Relaxed point defects in Ir2GeGa2 (Pbcn)

Each is one defect in a periodic cell, named by the atoms that it adds and removes. Nearby atoms may have rearranged, and its site needn't be the most stable one. Unless it was free, the lattice is the bulk crystal's, which may come from another functional.

One interstitial H atom (Ga16Ge8HIr16), relaxed in r2SCAN with the lattice free:
41
Lattice="-0.009 0.008 -5.7307 0.0177 -9.4196 0.0133 -11.5165 0.0213 -0.018" pbc="T T T"
Ge -4.886 -6.707 -5.518
Ge -0.905 -1.973 -5.487
Ga -7.874 -5.276 -5.273
Ga -9.472 -0.602 -5.252
Ga -1.524 -5.656 -5.146
Ga -4.228 -0.916 -5.127
Ir -8.714 -7.576 -4.436
Ir -8.616 -2.921 -4.4
Ir -0.011 -9.026 -4.302
Ir -5.817 -8.639 -4.307
Ir -5.775 -4.302 -4.286
Ir -0.018 -3.909 -4.311
Ir -2.862 -7.627 -4.238
Ir -2.936 -2.913 -4.224
H -7.531 -8.89 -4.105
Ga -10.018 -5.617 -3.504
Ga -7.035 -1.283 -3.466
Ga -3.657 -5.303 -3.397
Ga -2.111 -0.59 -3.373
Ge -6.641 -6.612 -3.158
Ge -10.638 -1.975 -3.119
Ge -0.905 -7.406 -2.654
Ge -4.823 -2.75 -2.574
Ga -9.438 -8.808 -2.418
Ga -7.908 -4.109 -2.37
Ga -4.252 -8.462 -2.278
Ga -1.526 -3.756 -2.272
Ir -8.601 -6.483 -1.56
Ir -8.689 -1.75 -1.537
Ir -2.937 -6.489 -1.371
Ir -0.009 -5.495 -1.448
Ir -5.768 -5.057 -1.424
Ir -2.835 -1.78 -1.358
Ir -5.755 -0.776 -1.411
Ir -0.021 -0.383 -1.443
Ga -7.302 -8.462 -0.726
Ga -10.024 -3.725 -0.635
Ga -2.097 -8.807 -0.522
Ga -3.64 -4.119 -0.497
Ge -10.65 -7.427 -0.303
Ge -6.658 -2.745 -0.293
